Relaxed structures from a DFT study of an adatom of Pt on free-standing monolayer 2H-MoTe2

They can include metastable forms and reference structures, such as a clean host or a free molecule. Learned potentials proposed many of the starting structures, and made any amorphous part.

A slab (Mo36PtTe72), relaxed in HSE06:
109
Lattice="21.0747 0 0 -10.5374 18.2512 0 0 0 20" pbc="T T F"
Te 3.505 2.023 7.631
Te 7.017 2.029 7.593
Te 10.538 2.03 7.575
Te 14.059 2.029 7.594
Te 17.571 2.023 7.631
Te -1.756 5.056 7.611
Te 1.757 5.056 7.611
Te 5.266 5.062 7.593
Te 8.781 5.07 7.574
Te 12.295 5.069 7.574
Te 15.809 5.061 7.593
Te -3.511 8.111 7.573
Te 0 8.098 7.59
Te 3.512 8.111 7.573
Te 7.027 8.111 7.575
Te 10.538 8.112 7.574
Te 14.049 8.111 7.575
Te -5.268 11.154 7.573
Te -1.756 11.153 7.574
Te 1.757 11.153 7.573
Te 5.269 11.154 7.573
Te 8.787 11.16 7.593
Te 12.289 11.16 7.593
Te -7.037 14.203 7.611
Te -3.523 14.202 7.59
Te 0.001 14.196 7.573
Te 3.524 14.202 7.59
Te 7.037 14.203 7.611
Te 10.538 14.205 7.631
Te -5.28 17.244 7.611
Te -1.756 17.237 7.573
Te 1.757 17.237 7.573
Te 5.281 17.244 7.611
Te 0 1.98 7.749
Te -8.822 17.261 7.749
Te 8.823 17.261 7.75
Mo 3.559 0.021 9.441
Mo 17.516 0.021 9.441
Mo 5.271 3.043 9.397
Mo 8.785 3.045 9.365
Mo 12.29 3.045 9.365
Mo 15.805 3.043 9.398
Mo 1.798 3.071 9.441
Mo 19.278 3.071 9.442
Mo -3.517 6.102 9.376
Mo 0.001 6.083 9.394
Mo 3.518 6.101 9.375
Mo 7.03 6.085 9.365
Mo 10.538 6.084 9.361
Mo 14.046 6.085 9.365
Mo -5.266 9.127 9.36
Mo -1.759 9.129 9.364
Mo 1.76 9.129 9.364
Mo 5.268 9.127 9.36
Mo 8.783 9.121 9.365
Mo 12.293 9.121 9.365
Mo -7.011 12.154 9.376
Mo -3.511 12.163 9.364
Mo 0.001 12.168 9.36
Mo 3.512 12.163 9.364
Mo 7.012 12.154 9.376
Mo 10.538 12.166 9.397
Mo -5.269 15.21 9.394
Mo -1.751 15.211 9.364
Mo 1.752 15.211 9.364
Mo 5.271 15.21 9.394
Mo 8.777 15.158 9.441
Mo 12.298 15.159 9.441
Mo -3.494 18.247 9.376
Mo 0.001 18.249 9.36
Mo 3.495 18.246 9.376
Mo 0.001 0 9.591
Te 10.538 2.027 11.15
Te 7.025 8.112 11.149
Te 14.051 8.112 11.149
Te 3.546 2.047 11.224
Te 7.046 2.029 11.163
Te 14.03 2.029 11.163
Te 17.53 2.047 11.224
Te -1.782 5.128 11.193
Te 1.784 5.128 11.193
Te 5.28 5.087 11.162
Te 8.786 5.072 11.151
Te 12.29 5.072 11.151
Te 15.795 5.087 11.163
Te -3.517 8.129 11.157
Te 0.001 8.129 11.157
Te 3.518 8.129 11.157
Te 10.538 8.106 11.151
Te -5.255 11.141 11.157
Te 5.256 11.14 11.157
Te 8.772 11.135 11.162
Te 12.303 11.135 11.163
Te -1.752 11.155 11.15
Te 1.753 11.155 11.15
Te -6.988 14.143 11.193
Te 6.989 14.143 11.193
Te -3.497 14.187 11.157
Te 0 14.191 11.15
Te 3.498 14.187 11.157
Te 10.538 14.158 11.224
Te -5.205 17.232 11.193
Te -1.738 17.233 11.157
Te 1.739 17.233 11.157
Te 5.206 17.231 11.193
Te 0.001 2.258 11.296
Te -8.581 17.122 11.296
Te 8.582 17.122 11.296
Pt 0 0 12.427

A slab (Mo36PtTe72, charge -1, net moment 1 μB), relaxed in HSE06:
109
Lattice="21.0747 0 0 -10.5374 18.2512 0 0 0 20" pbc="T T F"
Te 3.505 2.024 7.632
Te 7.016 2.03 7.594
Te 10.537 2.029 7.574
Te 14.058 2.03 7.595
Te 17.569 2.024 7.631
Te -1.756 5.056 7.615
Te 1.755 5.056 7.614
Te 5.266 5.061 7.594
Te 8.78 5.069 7.575
Te 12.294 5.069 7.575
Te 15.808 5.061 7.594
Te -3.512 8.11 7.576
Te 0 8.099 7.589
Te 3.512 8.11 7.576
Te 7.026 8.111 7.573
Te 10.537 8.112 7.575
Te 14.048 8.111 7.574
Te -5.27 11.154 7.576
Te -1.757 11.153 7.575
Te 1.756 11.153 7.574
Te 5.269 11.154 7.575
Te 8.787 11.16 7.595
Te 12.287 11.16 7.594
Te -7.037 14.203 7.615
Te -3.524 14.201 7.589
Te 0 14.196 7.575
Te 3.523 14.202 7.589
Te 7.036 14.203 7.614
Te 10.537 14.203 7.63
Te -5.282 17.243 7.614
Te -1.758 17.238 7.576
Te 1.757 17.238 7.576
Te 5.281 17.243 7.614
Te 0 1.982 7.753
Te -8.821 17.26 7.754
Te 8.82 17.26 7.754
Mo 3.56 0.027 9.441
Mo 7.041 -0.001 9.375
Mo 10.537 0.001 9.358
Mo 17.514 0.027 9.441
Mo 5.271 3.043 9.396
Mo 8.786 3.043 9.363
Mo 12.287 3.044 9.363
Mo 15.804 3.043 9.396
Mo 1.803 3.071 9.441
Mo 19.271 3.069 9.441
Mo -3.52 6.099 9.375
Mo 0 6.087 9.393
Mo 3.519 6.099 9.375
Mo 7.029 6.088 9.363
Mo 10.537 6.084 9.358
Mo 14.045 6.087 9.363
Mo -5.269 9.125 9.358
Mo -1.757 9.127 9.362
Mo 1.756 9.128 9.362
Mo 5.269 9.125 9.358
Mo 8.78 9.119 9.363
Mo 12.294 9.12 9.363
Mo -7.015 12.153 9.375
Mo -3.511 12.166 9.362
Mo 0 12.167 9.357
Mo 3.51 12.165 9.362
Mo 7.014 12.154 9.374
Mo 10.537 12.165 9.396
Mo -5.266 15.207 9.394
Mo -1.754 15.208 9.362
Mo 1.753 15.209 9.362
Mo 5.266 15.208 9.394
Mo 8.78 15.153 9.441
Mo 12.293 15.153 9.441
Mo 3.496 18.249 9.375
Mo 0 0.001 9.588
Te 10.537 2.027 11.146
Te 8.785 5.072 11.145
Te 12.289 5.072 11.145
Te 7.024 8.112 11.146
Te 10.537 8.106 11.145
Te 14.05 8.112 11.146
Te -1.753 11.155 11.144
Te 1.752 11.155 11.145
Te 0 14.191 11.145
Te 3.547 2.048 11.223
Te 7.045 2.03 11.159
Te 14.029 2.03 11.158
Te 17.527 2.048 11.224
Te -1.783 5.128 11.188
Te 1.782 5.129 11.189
Te 5.281 5.087 11.159
Te 15.793 5.087 11.159
Te -3.518 8.129 11.151
Te 0 8.13 11.155
Te 3.517 8.129 11.151
Te -5.256 11.14 11.151
Te 5.256 11.14 11.151
Te 8.772 11.134 11.158
Te 12.302 11.134 11.159
Te -6.988 14.143 11.188
Te 6.987 14.143 11.189
Te -3.496 14.185 11.155
Te 3.496 14.186 11.155
Te 10.537 14.154 11.224
Te -5.205 17.23 11.189
Te -1.739 17.233 11.151
Te 1.738 17.233 11.151
Te 5.205 17.231 11.189
Te 0 2.256 11.289
Te -8.584 17.123 11.29
Te 8.584 17.122 11.288
Pt -0.001 0 12.427

A slab (Mo36PtTe72), relaxed in rev-vdW-DF2:
109
Lattice="21.2289 0 0 -10.6145 18.3848 0 0 0 20" pbc="T T F"
Te 3.526 2.036 7.628
Te 7.066 2.044 7.584
Te 10.614 2.044 7.562
Te 14.162 2.044 7.582
Te 17.701 2.038 7.623
Te -1.771 5.095 7.602
Te 1.768 5.092 7.603
Te 5.304 5.095 7.584
Te 8.844 5.106 7.563
Te 12.383 5.106 7.561
Te 15.922 5.098 7.581
Te -3.54 8.17 7.56
Te 0 8.157 7.578
Te 3.538 8.167 7.562
Te 7.077 8.17 7.562
Te 10.613 8.172 7.56
Te 14.149 8.171 7.562
Te -5.308 11.236 7.56
Te -1.77 11.233 7.561
Te 1.769 11.233 7.56
Te 5.306 11.236 7.558
Te 8.851 11.244 7.581
Te 12.376 11.244 7.582
Te -7.086 14.307 7.603
Te -3.549 14.305 7.579
Te -0.001 14.3 7.56
Te 3.548 14.306 7.577
Te 7.088 14.307 7.599
Te 10.617 14.312 7.622
Te -5.319 17.37 7.604
Te -1.771 17.364 7.562
Te 1.77 17.363 7.559
Te 5.321 17.37 7.599
Te -0.001 1.999 7.744
Te -8.884 17.387 7.745
Te 8.885 17.387 7.743
Mo 5.309 3.063 9.413
Mo 8.849 3.067 9.377
Mo 12.379 3.067 9.375
Mo 15.92 3.065 9.41
Mo -3.548 6.147 9.387
Mo 0 6.129 9.409
Mo 3.544 6.144 9.389
Mo 7.08 6.13 9.376
Mo 10.614 6.129 9.37
Mo 14.146 6.13 9.375
Mo -5.307 9.194 9.37
Mo -1.773 9.194 9.374
Mo 1.772 9.194 9.374
Mo 5.306 9.194 9.369
Mo 8.845 9.188 9.374
Mo 12.38 9.189 9.375
Mo -7.063 12.241 9.387
Mo 7.061 12.242 9.385
Mo -3.537 12.251 9.374
Mo 0 12.256 9.369
Mo 3.536 12.251 9.372
Mo 10.614 12.258 9.41
Mo -5.305 15.32 9.409
Mo -1.764 15.322 9.375
Mo 1.763 15.322 9.373
Mo 5.307 15.321 9.405
Mo -3.519 18.382 9.389
Mo 0.001 18.383 9.37
Mo 3.52 18.379 9.386
Mo 3.587 0.019 9.46
Mo 17.642 0.021 9.455
Mo 1.809 3.097 9.459
Mo 19.416 3.098 9.457
Mo 8.84 15.267 9.455
Mo 12.392 15.268 9.458
Mo -0.001 0 9.603
Te 7.098 2.044 11.2
Te 10.615 2.041 11.183
Te 14.132 2.043 11.196
Te 5.32 5.123 11.199
Te 8.85 5.11 11.184
Te 12.377 5.11 11.184
Te 15.907 5.124 11.197
Te -1.801 5.172 11.229
Te 1.796 5.17 11.232
Te -3.546 8.19 11.19
Te 0 8.191 11.193
Te 3.544 8.189 11.19
Te 7.075 8.173 11.182
Te 10.613 8.167 11.184
Te 14.151 8.172 11.181
Te -5.294 11.22 11.191
Te -1.765 11.236 11.183
Te 1.765 11.237 11.182
Te 5.292 11.222 11.189
Te 8.835 11.218 11.195
Te 12.391 11.217 11.197
Te -7.034 14.242 11.23
Te 7.035 14.242 11.227
Te -3.519 14.287 11.193
Te 0 14.294 11.183
Te 3.52 14.289 11.189
Te -5.237 17.356 11.231
Te -1.749 17.359 11.191
Te 1.751 17.358 11.19
Te 5.239 17.356 11.228
Te 3.568 2.06 11.263
Te 17.658 2.061 11.261
Te -0.002 2.291 11.34
Te 10.615 14.263 11.261
Te -8.631 17.239 11.343
Te 8.63 17.238 11.337
Pt 21.226 0 12.442

A slab (Mo36PtTe72, charge -1, net moment 1 μB), relaxed in rev-vdW-DF2:
109
Lattice="21.2289 0 0 -10.6145 18.3848 0 0 0 20" pbc="T T F"
Te 3.529 2.038 7.531
Te 7.066 2.042 7.506
Te 10.614 2.042 7.489
Te 14.163 2.042 7.506
Te 17.7 2.038 7.53
Te -1.766 5.097 7.52
Te 1.766 5.096 7.52
Te 5.301 5.099 7.506
Te 8.843 5.106 7.489
Te 12.386 5.106 7.489
Te 15.928 5.099 7.506
Te -3.535 8.172 7.491
Te 0 8.164 7.502
Te 3.535 8.172 7.491
Te 7.076 8.172 7.489
Te 10.614 8.174 7.489
Te 14.153 8.172 7.489
Te -5.305 11.237 7.491
Te -1.768 11.236 7.491
Te 1.768 11.236 7.491
Te 5.305 11.237 7.491
Te 8.849 11.245 7.506
Te 12.38 11.245 7.506
Te -7.084 14.308 7.52
Te -3.545 14.304 7.502
Te 0 14.299 7.491
Te 3.545 14.304 7.502
Te 7.084 14.308 7.52
Te 10.614 14.311 7.531
Te -5.318 17.366 7.52
Te -1.77 17.361 7.491
Te 1.77 17.361 7.491
Te 5.318 17.366 7.52
Te 0 2.006 7.628
Te -8.878 17.382 7.628
Te 8.878 17.383 7.629
Mo 10.615 -0.001 9.298
Mo 5.304 3.063 9.326
Mo 8.849 3.065 9.3
Mo 12.38 3.065 9.3
Mo 15.924 3.063 9.326
Mo -3.539 6.145 9.31
Mo 0 6.135 9.327
Mo 3.539 6.145 9.31
Mo 7.079 6.132 9.3
Mo 10.615 6.129 9.296
Mo 14.15 6.132 9.3
Mo -5.306 9.193 9.298
Mo -1.769 9.198 9.303
Mo 1.769 9.198 9.303
Mo 5.306 9.193 9.298
Mo 8.844 9.189 9.3
Mo 12.385 9.189 9.3
Mo -7.063 12.248 9.31
Mo 7.062 12.248 9.31
Mo -3.534 12.255 9.303
Mo 0 12.257 9.299
Mo 3.534 12.255 9.303
Mo 10.615 12.26 9.326
Mo -5.301 15.318 9.327
Mo -1.765 15.318 9.303
Mo 1.765 15.318 9.303
Mo 5.302 15.318 9.327
Mo -3.523 18.378 9.31
Mo 3.523 18.378 9.31
Mo 3.579 0.021 9.359
Mo 17.65 0.022 9.359
Mo 1.808 3.089 9.359
Mo 19.421 3.09 9.359
Mo 8.844 15.275 9.359
Mo 12.385 15.275 9.359
Mo 0 0 9.473
Te 7.088 2.043 11.117
Te 10.614 2.042 11.109
Te 14.14 2.043 11.117
Te 5.313 5.118 11.117
Te 8.848 5.109 11.107
Te 12.381 5.109 11.107
Te 15.916 5.118 11.117
Te -1.787 5.151 11.144
Te 1.787 5.151 11.144
Te -3.541 8.185 11.115
Te 0 8.188 11.12
Te 3.54 8.185 11.115
Te 7.076 8.172 11.109
Te 10.614 8.168 11.107
Te 14.153 8.172 11.109
Te -5.297 11.227 11.115
Te -1.765 11.238 11.113
Te 1.765 11.238 11.113
Te 5.297 11.227 11.115
Te 8.839 11.225 11.117
Te 12.39 11.225 11.117
Te -7.048 14.262 11.144
Te -3.524 14.292 11.12
Te 0 14.295 11.113
Te 3.524 14.292 11.12
Te 7.048 14.263 11.144
Te -5.261 17.358 11.144
Te -1.756 17.359 11.115
Te 1.756 17.359 11.115
Te 5.261 17.358 11.144
Te 3.561 2.056 11.174
Te 17.668 2.056 11.174
Te 0 2.221 11.249
Te 10.615 14.273 11.174
Te -8.691 17.275 11.249
Te 8.691 17.275 11.249
Pt 0 0 12.511
